Relaxed structures: P-3m1 SrMg2Bi2(0001) on P63/mmc AgCoO2(0001)

2 cells of SrMg2Bi2(0001) on 6 of AgCoO2(0001), with [11-20] along [1-100]; the film is strained by +3.0% and +3.0% in the plane and −1.8% along its normal. The learned potential PET-MAD placed the film on the substrate, for up to three pairs of terminations. DFT then relaxed up to 6 Å on each side of the interface, with the rest of the substrate held and the rest of the film rigid, and the same atoms of each slab alone.

The interface (24 Ag, 12 Bi, 24 Co, 12 Mg, 48 O and 6 Sr atoms), relaxed in r2SCAN+rVV10:
126
Lattice="0 4.9414 0 -8.5588 0 0 0 0 60.48" pbc="T T F"
Ag -7.125 0.669 7.192
Ag -4.272 0.669 7.192
Ag -1.419 0.669 7.192
O -5.706 1.622 8.876
O -2.853 1.622 8.876
O 0 1.622 8.876
O -7.132 4.153 8.918
O -4.279 4.153 8.918
O -1.426 4.153 8.918
Co -7.134 2.477 9.818
Co -4.281 2.477 9.818
Co -1.428 2.477 9.818
Co -5.707 0.002 9.872
Co -2.854 0.002 9.872
Co -0.002 0.002 9.872
O -7.134 0.843 10.796
O -4.281 0.843 10.796
O -1.428 0.843 10.796
O -5.707 3.282 10.779
O -2.854 3.282 10.779
O -0.001 3.282 10.779
Ag -7.132 0.824 12.888
Ag -4.279 0.824 12.888
Ag -1.427 0.824 12.888
Ag -5.706 3.294 12.888
Ag -2.853 3.294 12.888
Ag 0 3.294 12.888
O -7.132 0.824 14.99
O -4.279 0.824 14.99
O -1.427 0.824 14.99
O -5.706 3.294 14.99
O -2.853 3.294 14.99
O 0 3.294 14.99
Co -5.706 0 15.949
Co -2.853 0 15.949
Co 0 0 15.949
Co -7.132 2.471 15.949
Co -4.279 2.471 15.949
Co -1.427 2.471 15.949
O -5.706 1.647 16.908
O -2.853 1.647 16.908
O 0 1.647 16.908
O -7.132 4.118 16.908
O -4.279 4.118 16.908
O -1.427 4.118 16.908
Ag -5.706 1.647 19.009
Ag -2.853 1.647 19.009
Ag 0 1.647 19.009
Ag -7.132 4.118 19.009
Ag -4.279 4.118 19.009
Ag -1.427 4.118 19.009
O -5.706 1.647 21.111
O -2.853 1.647 21.111
O 0 1.647 21.111
O -7.132 4.118 21.111
O -4.279 4.118 21.111
O -1.427 4.118 21.111
Co -5.706 0 22.07
Co -2.853 0 22.07
Co 0 0 22.07
Co -7.132 2.471 22.07
Co -4.279 2.471 22.07
Co -1.427 2.471 22.07
O -7.132 0.824 23.029
O -4.279 0.824 23.029
O -1.427 0.824 23.029
O -5.706 3.294 23.029
O -2.853 3.294 23.029
O 0 3.294 23.029
Ag -7.132 0.824 25.131
Ag -4.279 0.824 25.131
Ag -1.427 0.824 25.131
Ag -5.706 3.294 25.131
Ag -2.853 3.294 25.131
Ag 0 3.294 25.131
O -7.114 0.831 27.247
O -4.267 0.822 27.234
O -1.409 0.846 27.234
O -8.535 3.306 27.238
O -5.699 3.286 27.246
O -2.833 3.304 27.225
Co -5.693 0.012 28.206
Co -2.848 0.004 28.171
Co -7.106 2.476 28.211
Co -4.264 2.467 28.184
Co -1.413 2.495 28.174
Co -8.518 4.941 28.182
O -4.26 4.117 29.129
O -5.67 1.661 29.182
O -2.812 1.65 29.176
O -0.026 1.664 29.221
O -7.13 4.114 29.163
O -1.407 4.143 29.203
Mg -1.441 0.822 30.338
Ag -5.199 3.338 30.897
Ag -8.129 3.143 31.147
Ag -2.441 3.31 31.762
Mg -4.966 0.846 32.263
Bi -2.11 0.845 33.106
Bi -6.405 3.307 33.32
Sr -7.864 0.844 35.06
Sr -3.521 3.312 35.093
Bi -4.964 0.842 37.046
Bi -0.685 3.313 37.046
Mg -2.11 0.842 37.961
Mg -6.389 3.313 37.961
Mg -4.964 0.839 39.978
Mg -0.685 3.31 39.978
Bi -2.111 0.841 40.895
Bi -6.39 3.311 40.895
Sr -7.817 0.841 42.869
Sr -3.537 3.312 42.869
Bi -4.964 0.842 44.839
Bi -0.685 3.313 44.839
Mg -2.11 0.842 45.754
Mg -6.389 3.313 45.754
Mg -4.964 0.839 47.772
Mg -0.685 3.31 47.772
Bi -2.111 0.841 48.688
Bi -6.39 3.311 48.688
Sr -7.814 0.843 50.679
Sr -3.534 3.313 50.679
Bi -4.967 0.841 52.756
Bi -0.688 3.311 52.756
Mg -2.115 0.841 53.246
Mg -6.395 3.312 53.246

The strained slab of P-3m1 SrMg2Bi2(0001) alone (12 Bi, 12 Mg and 6 Sr atoms), relaxed in r2SCAN+rVV10:
30
Lattice="0 4.9414 0 -8.5588 0 0 0 0 34.56" pbc="T T F"
Mg -4.939 0.874 6.867
Mg -0.66 3.344 6.867
Bi -2.083 0.873 7.377
Bi -6.362 3.344 7.377
Sr -7.79 0.873 9.496
Sr -3.511 3.344 9.496
Bi -4.938 0.875 11.455
Bi -0.658 3.345 11.455
Mg -2.084 0.874 12.37
Mg -6.363 3.345 12.37
Mg -4.938 0.872 14.388
Mg -0.659 3.342 14.388
Bi -2.085 0.873 15.304
Bi -6.364 3.344 15.304
Sr -7.79 0.874 17.279
Sr -3.511 3.344 17.279
Bi -4.938 0.875 19.249
Bi -0.658 3.345 19.249
Mg -2.084 0.874 20.164
Mg -6.363 3.345 20.164
Mg -4.938 0.872 22.181
Mg -0.659 3.342 22.181
Bi -2.085 0.873 23.098
Bi -6.364 3.344 23.098
Sr -7.787 0.875 25.088
Sr -3.508 3.346 25.088
Bi -4.941 0.873 27.166
Bi -0.661 3.344 27.166
Mg -2.089 0.874 27.655
Mg -6.369 3.345 27.655
